Relaxed structures from a DFT study of one Ti atom on free-standing monolayer 1T-PtSe2 with one Pt vacancy

They can include metastable forms and reference structures, such as a clean host or a free molecule. Learned potentials proposed many of the starting structures, and made any amorphous part.

A slab (Pt15Se32Ti, net moment 2 μB), relaxed in r2SCAN+rVV10:
48
Lattice="14.737 0 0 -7.3685 12.7626 0 0 0 17" pbc="T T F"
Se 12.783 1.115 6.95
Se 7.366 10.628 7.098
Se 1.777 1.067 7.188
Se 5.505 1.068 7.179
Se 9.229 1.055 7.179
Se 0 4.256 7.173
Se 3.661 4.259 7.186
Se 7.353 4.263 7.168
Se 11.06 4.251 7.167
Se 9.21 7.446 7.167
Se -1.851 7.451 7.173
Se 1.829 7.463 7.186
Se 5.527 7.506 7.194
Se -0.008 10.644 7.179
Se 3.684 10.646 7.181
Se -3.703 10.652 7.171
Pt 3.629 0.009 8.499
Pt 7.362 0.01 8.499
Pt 11.079 0.01 8.499
Ti 14.378 0.008 8.499
Pt 1.82 3.19 8.518
Pt 5.509 3.197 8.503
Pt 9.204 3.196 8.489
Pt 12.899 3.167 8.477
Pt -0.008 6.387 8.502
Pt 3.682 6.402 8.499
Pt 7.36 6.396 8.497
Pt 11.051 6.38 8.499
Pt -1.859 9.585 8.495
Pt 1.836 9.586 8.509
Pt 5.531 9.617 8.522
Pt 9.19 9.592 8.48
Se 3.664 2.129 9.826
Se 7.36 2.139 9.819
Se 11.052 2.138 9.817
Se -1.841 5.278 9.805
Se 1.841 5.334 9.832
Se 5.517 5.33 9.825
Se 9.197 5.32 9.813
Se -3.707 8.523 9.812
Se -0.014 8.52 9.83
Se 3.693 8.531 9.832
Se 7.369 8.528 9.825
Se -5.591 11.715 9.809
Se -1.864 11.714 9.819
Se 1.861 11.728 9.819
Se -0.004 2.154 9.898
Se 5.413 11.668 10.05

A slab (Pt15Se32Ti, net moment 2 μB), relaxed in r2SCAN+rVV10:
48
Lattice="14.737 0 0 -7.3685 12.7626 0 0 0 17" pbc="T T F"
Se -6.689 12.216 6.615
Se 2.23 1.098 7.137
Se 12.711 1.048 7.376
Se 5.597 0.98 7.511
Se -0.043 4.157 7.476
Se 3.678 4.173 7.494
Se 7.375 4.188 7.532
Se 11.045 4.177 7.549
Se -1.857 7.366 7.509
Se 1.843 7.377 7.516
Se -3.75 10.539 7.516
Se 0.01 10.553 7.544
Se 9.247 0.958 7.587
Se 5.546 7.446 7.595
Se 9.176 7.416 7.572
Se 3.751 10.55 7.597
Pt 1.808 3.068 8.768
Pt 5.525 3.115 8.837
Pt -0.011 6.293 8.816
Pt 3.68 6.304 8.845
Pt -1.868 9.489 8.835
Pt -3.666 12.695 8.774
Ti 14.358 0.001 8.909
Pt 9.204 3.115 8.875
Pt 12.871 3.101 8.852
Pt 7.363 6.317 8.89
Pt 11.039 6.313 8.856
Pt 1.862 9.488 8.867
Pt 9.168 9.503 8.915
Pt 0.017 12.675 8.88
Pt 3.703 12.684 8.917
Pt 5.555 9.5 8.972
Se 3.661 2.041 10.114
Se 1.813 5.171 10.117
Se -5.596 11.708 10.063
Se 0.008 2.079 10.23
Se 7.353 2.057 10.189
Se 11.044 2.066 10.222
Se -1.832 5.239 10.168
Se 5.509 5.233 10.182
Se 9.206 5.244 10.195
Se -3.655 8.425 10.181
Se -0.017 8.395 10.182
Se 3.589 8.352 10.249
Se 7.378 8.448 10.227
Se -1.872 11.607 10.168
Se 1.848 11.599 10.227
Se 5.471 11.557 10.385

A slab (Pt15Se32Ti, net moment 2 μB), relaxed in r2SCAN+rVV10:
48
Lattice="14.737 0 0 -7.3685 12.7626 0 0 0 17" pbc="T T F"
Se 7.365 4.107 6.308
Se 11.075 4.116 6.346
Se 5.558 7.342 6.254
Se -1.846 7.369 6.274
Se 1.842 7.367 6.276
Se 9.171 7.366 6.268
Se -3.776 10.575 6.336
Se -0.001 10.557 6.312
Se 3.767 10.576 6.332
Se 5.475 0.943 6.371
Se 9.27 0.942 6.377
Se 0.002 4.149 6.406
Se 3.654 4.111 6.352
Se 1.703 0.929 6.519
Se 13.019 0.935 6.499
Pt -0.002 6.33 7.634
Pt 3.701 6.3 7.588
Pt 7.367 6.264 7.608
Pt 11.028 6.309 7.586
Pt 5.566 9.437 7.633
Pt -1.88 9.496 7.608
Pt 1.876 9.494 7.609
Pt 9.157 9.453 7.649
Pt 5.522 3.08 7.669
Pt 9.213 3.082 7.667
Pt -3.736 12.656 7.732
Pt 0.001 12.66 7.664
Pt 3.735 12.657 7.739
Pt 1.857 3.12 7.781
Pt 12.882 3.132 7.778
Ti -0.043 0.277 8.324
Se 5.525 5.234 8.948
Se 9.21 5.235 8.947
Se -3.651 8.381 8.943
Se -0.003 8.444 8.943
Se 3.649 8.375 8.938
Se 7.361 8.382 8.922
Se 7.368 2.03 8.988
Se -1.887 5.348 8.98
Se 1.879 5.34 8.986
Se -1.855 11.589 8.977
Se 1.856 11.589 8.98
Se 3.7 2.033 9.064
Se 11.039 2.041 9.066
Se 5.499 11.421 9.081
Se -5.524 11.471 9.073
Se -0.013 2.752 9.436
Se -0.175 0.841 10.746

A slab (Pt15Se32Ti), relaxed in r2SCAN+rVV10:
48
Lattice="14.737 0 0 -7.3685 12.7626 0 0 0 17" pbc="T T F"
Se 1.894 1.053 7.031
Se 12.85 1.053 7.029
Se 3.703 4.194 7.017
Se 11.041 4.195 7.016
Se 0.004 10.622 7.032
Se 5.503 1.032 7.061
Se 9.24 1.032 7.06
Se 0.004 4.227 7.057
Se 7.372 4.24 7.076
Se -1.831 7.411 7.056
Se 1.839 7.411 7.056
Se 5.616 7.505 7.066
Se 9.128 7.505 7.067
Se -3.763 10.587 7.117
Se 3.77 10.587 7.115
Ti 7.374 10.129 7.232
Se 7.372 12.558 8.247
Pt -1.833 3.176 8.394
Pt 1.84 3.176 8.396
Pt 5.527 3.157 8.391
Pt 9.218 3.157 8.39
Pt -3.662 6.341 8.371
Pt 0.004 6.349 8.398
Pt 3.669 6.341 8.371
Pt 7.372 6.351 8.429
Pt -1.838 9.534 8.382
Pt 1.845 9.534 8.382
Pt -3.686 12.731 8.419
Pt 0.004 12.73 8.384
Pt 3.693 12.731 8.417
Pt 5.528 9.527 8.556
Pt 9.217 9.526 8.559
Se 3.683 2.103 9.72
Se 7.372 2.091 9.718
Se 11.062 2.103 9.719
Se -1.848 5.277 9.689
Se 1.856 5.277 9.69
Se 5.515 5.286 9.712
Se 9.229 5.286 9.712
Se 0.004 8.498 9.692
Se -1.848 11.666 9.707
Se 1.855 11.666 9.706
Se -3.477 8.352 9.847
Se 3.484 8.353 9.847
Se 7.372 8.447 9.862
Se -5.361 11.591 9.909
Se 5.368 11.591 9.906
Se 0.003 2.597 9.984

A slab (Pt15Se32Ti, net moment 2 μB), relaxed in r2SCAN+rVV10:
48
Lattice="14.737 0 0 -7.3685 12.7626 0 0 0 17" pbc="T T F"
Se 7.35 10.528 6.947
Se 12.883 1.082 7.103
Se 1.81 1.021 7.192
Se 5.516 1.059 7.189
Se 9.259 1.052 7.198
Se 0 4.245 7.175
Se 3.673 4.25 7.183
Se 7.364 4.255 7.172
Se 11.049 4.27 7.17
Se 1.84 7.45 7.183
Se -1.846 7.451 7.177
Se 5.523 7.482 7.183
Se 9.207 7.472 7.17
Se 0.004 10.632 7.19
Se 3.688 10.647 7.185
Se -3.686 10.653 7.176
Pt 3.671 -0.001 8.521
Pt 7.382 0.005 8.504
Pt 11.088 -0.001 8.525
Pt 1.818 3.154 8.503
Pt 5.519 3.19 8.507
Pt 9.215 3.194 8.5
Pt 12.897 3.18 8.484
Pt -3.692 6.398 8.502
Pt -0.002 6.377 8.498
Pt 3.684 6.387 8.503
Pt 7.366 6.39 8.493
Pt -1.846 9.579 8.507
Pt 1.847 9.576 8.513
Pt 5.543 9.606 8.502
Pt 9.187 9.607 8.479
Ti 7.192 12.458 8.499
Se -0.024 2.078 9.81
Se 3.673 2.125 9.83
Se 7.371 2.13 9.829
Se 11.065 2.136 9.829
Se -1.846 5.308 9.817
Se 1.839 5.308 9.822
Se 5.528 5.321 9.823
Se 9.201 5.323 9.816
Se -3.725 8.548 9.808
Se -0.002 8.506 9.834
Se 3.714 8.527 9.822
Se 7.372 8.521 9.819
Se -1.831 11.707 9.836
Se 1.862 11.711 9.836
Se -5.509 11.703 9.902
Se 5.44 11.634 10.053

A slab (Pt15Se32Ti, net moment 2 μB), relaxed in r2SCAN+rVV10:
48
Lattice="14.737 0 0 -7.3685 12.7626 0 0 0 17" pbc="T T F"
Se 12.862 1.101 6.437
Se 9.167 1.053 6.484
Se 10.989 4.21 6.487
Se -1.857 7.415 6.507
Se 1.833 7.405 6.523
Se -0.003 10.595 6.52
Se 3.768 10.606 6.531
Se 5.439 1.02 6.593
Se -0.009 4.204 6.596
Se 7.284 4.216 6.552
Se 5.516 7.457 6.595
Se 9.115 7.465 6.57
Se -3.764 10.584 6.634
Se 3.564 4.119 6.652
Se 1.673 0.853 6.86
Pt 9.154 3.16 7.846
Pt 11.011 6.348 7.811
Pt 1.878 9.547 7.827
Pt 0.001 12.721 7.846
Pt 3.684 12.754 7.822
Pt 5.464 3.135 7.928
Pt 12.836 3.201 7.892
Pt 3.657 6.335 7.87
Pt 7.316 6.343 7.905
Pt -0.016 6.363 7.86
Pt -1.85 9.521 7.865
Pt 5.547 9.536 7.942
Pt 1.748 3.117 8.046
Pt 9.201 9.475 8.04
Pt -3.682 12.659 8.038
Ti -0.339 0.597 8.352
Se 1.881 11.682 9.127
Se 7.345 2.081 9.191
Se 10.979 2.111 9.177
Se -1.903 5.344 9.168
Se 1.812 5.332 9.23
Se 5.481 5.277 9.232
Se 9.187 5.285 9.178
Se -3.572 8.359 9.236
Se 3.595 8.425 9.219
Se 0.023 8.475 9.186
Se -1.759 11.633 9.217
Se 3.644 2.055 9.339
Se 7.329 8.469 9.256
Se 5.424 11.654 9.254
Se -0.203 2.611 9.628
Se -4.929 11.253 9.653
Se -6.544 12.607 10.563

A slab (Pt15Se32Ti, net moment 2 μB), relaxed in r2SCAN+rVV10:
48
Lattice="14.737 0 0 -7.3685 12.7626 0 0 0 17" pbc="T T F"
Se 3.657 4.137 6.345
Se 7.368 4.132 6.303
Se 11.078 4.138 6.343
Se -1.844 7.393 6.27
Se 1.844 7.392 6.271
Se 5.562 7.375 6.254
Se 9.174 7.384 6.259
Se -3.773 10.6 6.33
Se 0 10.581 6.307
Se 3.771 10.601 6.329
Se 5.473 0.968 6.368
Se 9.268 0.967 6.37
Se 0.002 4.173 6.401
Se 1.708 0.956 6.509
Se 13.026 0.956 6.503
Pt 3.705 6.328 7.583
Pt 7.369 6.289 7.603
Pt 11.031 6.33 7.582
Pt 0 6.354 7.629
Pt -1.878 9.52 7.604
Pt 1.878 9.52 7.604
Pt 5.571 9.467 7.634
Pt 9.162 9.472 7.64
Pt 5.523 3.106 7.664
Pt 9.215 3.106 7.663
Pt -3.735 12.681 7.729
Pt 0.001 12.685 7.658
Pt 3.735 12.681 7.732
Pt 1.858 3.149 7.776
Pt 12.882 3.153 7.775
Ti -0.014 0.3 8.321
Se 5.526 5.259 8.943
Se 9.211 5.259 8.942
Se -3.649 8.404 8.937
Se 3.65 8.402 8.935
Se 7.367 8.406 8.917
Se 0 8.468 8.938
Se 7.369 2.054 8.983
Se -1.885 5.37 8.977
Se 1.883 5.367 8.979
Se -1.854 11.614 8.973
Se 1.855 11.614 8.974
Se 3.7 2.06 9.06
Se 11.039 2.063 9.061
Se -5.514 11.479 9.072
Se 5.507 11.462 9.074
Se -0.004 2.78 9.431
Se -0.066 0.867 10.746

A slab (Pt15Se32Ti, net moment 2 μB), relaxed in r2SCAN+rVV10:
48
Lattice="14.737 0 0 -7.3685 12.7626 0 0 0 17" pbc="T T F"
Se 1.926 1.133 6.949
Se 12.873 1.064 7.103
Se 5.502 1.053 7.168
Se 9.196 1.058 7.168
Se -0.008 4.244 7.182
Se 3.65 4.238 7.18
Se 11.088 4.217 7.195
Se 7.366 4.258 7.169
Se -1.837 7.442 7.186
Se 1.837 7.443 7.179
Se 5.524 7.457 7.18
Se 9.21 7.457 7.186
Se -3.7 10.629 7.173
Se -0.007 10.636 7.173
Se 3.692 10.64 7.173
Se 7.388 10.686 7.189
Pt 3.643 0.003 8.477
Pt 11.063 0.004 8.483
Ti 0.175 0.302 8.501
Pt -1.823 3.159 8.524
Pt 1.821 3.159 8.501
Pt 5.517 3.189 8.49
Pt 9.21 3.186 8.498
Pt -0.001 6.375 8.509
Pt 3.679 6.378 8.5
Pt 7.366 6.388 8.504
Pt 11.055 6.367 8.5
Pt -5.532 9.585 8.518
Pt -1.85 9.572 8.502
Pt 1.845 9.575 8.495
Pt 5.546 9.61 8.5
Pt -0.018 12.76 8.5
Se 3.676 2.118 9.818
Se 7.359 2.133 9.814
Se 11.051 2.113 9.827
Se -1.843 5.295 9.832
Se 1.841 5.283 9.82
Se 5.524 5.315 9.82
Se 9.21 5.315 9.826
Se -3.686 8.495 9.832
Se 0 8.511 9.83
Se 3.691 8.515 9.819
Se 7.364 8.52 9.827
Se -1.896 11.714 9.805
Se 1.848 11.706 9.814
Se 5.556 11.743 9.811
Se -5.518 11.682 9.9
Se 0.014 2.236 10.052

A slab (Pt15Se32Ti, net moment 2 μB), relaxed in r2SCAN+rVV10:
48
Lattice="14.737 0 0 -7.3685 12.7626 0 0 0 17" pbc="T T F"
Se 3.649 4.117 6.342
Se 7.36 4.111 6.302
Se 11.07 4.119 6.342
Se -1.852 7.373 6.268
Se 1.835 7.373 6.268
Se 5.554 7.358 6.254
Se 9.166 7.36 6.255
Se -3.781 10.581 6.328
Se -0.008 10.561 6.306
Se 3.763 10.581 6.328
Se 5.463 0.947 6.368
Se 9.258 0.947 6.368
Se -0.008 4.153 6.4
Se 1.7 0.934 6.507
Se 13.017 0.937 6.502
Pt -0.008 6.334 7.627
Pt 3.697 6.308 7.581
Pt 7.36 6.269 7.601
Pt 11.023 6.31 7.581
Pt 5.564 9.449 7.634
Pt -1.886 9.5 7.602
Pt 1.869 9.5 7.602
Pt 9.155 9.45 7.635
Pt 5.514 3.085 7.662
Pt 9.206 3.086 7.662
Pt -3.743 12.66 7.729
Pt -0.008 12.664 7.657
Pt 3.726 12.661 7.73
Pt 1.847 3.13 7.774
Pt 12.872 3.131 7.773
Ti -0.015 0.281 8.32
Se 5.517 5.239 8.941
Se 9.202 5.239 8.941
Se -3.659 8.383 8.934
Se -0.009 8.448 8.937
Se 3.641 8.382 8.934
Se 7.359 8.386 8.915
Se 7.36 2.034 8.981
Se -1.892 5.35 8.976
Se 1.875 5.348 8.976
Se -1.862 11.593 8.972
Se 1.847 11.593 8.972
Se 3.69 2.041 9.059
Se 11.029 2.042 9.059
Se 5.501 11.447 9.072
Se -5.521 11.453 9.071
Se -0.01 2.759 9.429
Se -0.022 0.846 10.746

A slab (Pt15Se32), relaxed in r2SCAN+rVV10:
47
Lattice="14.737 0 0 -7.3685 12.7626 0 0 0 17" pbc="T T F"
Se 1.969 1.154 7.07
Se 12.739 1.157 7.071
Se 7.356 10.481 7.069
Se 5.497 1.075 7.173
Se 9.212 1.075 7.173
Se -0.015 4.243 7.166
Se 3.664 4.249 7.173
Se 11.045 4.25 7.174
Se 7.354 4.264 7.19
Se -1.86 7.452 7.173
Se 1.832 7.452 7.173
Se 5.521 7.467 7.173
Se 9.187 7.466 7.173
Se -3.716 10.656 7.165
Se -0.014 10.65 7.173
Se 3.689 10.657 7.165
Pt 3.619 0.009 8.5
Pt 7.354 0.01 8.5
Pt 11.09 0.01 8.501
Pt 1.802 3.156 8.5
Pt 5.503 3.195 8.508
Pt 9.205 3.195 8.508
Pt 12.906 3.156 8.502
Pt -0.014 6.381 8.493
Pt 3.67 6.391 8.5
Pt 7.354 6.402 8.508
Pt 11.038 6.391 8.5
Pt -1.865 9.587 8.493
Pt 1.838 9.587 8.493
Pt 5.539 9.628 8.499
Pt 9.172 9.626 8.5
Se 3.651 2.126 9.835
Se 7.354 2.132 9.828
Se 11.056 2.127 9.836
Se -1.847 5.316 9.829
Se 1.819 5.315 9.828
Se 5.508 5.33 9.828
Se 9.2 5.33 9.828
Se -3.703 8.532 9.828
Se -0.013 8.519 9.811
Se 3.677 8.533 9.827
Se 7.354 8.54 9.835
Se -1.871 11.706 9.828
Se 1.843 11.707 9.828
Se -0.014 2.301 9.931
Se -5.399 11.627 9.93
Se 5.369 11.627 9.931
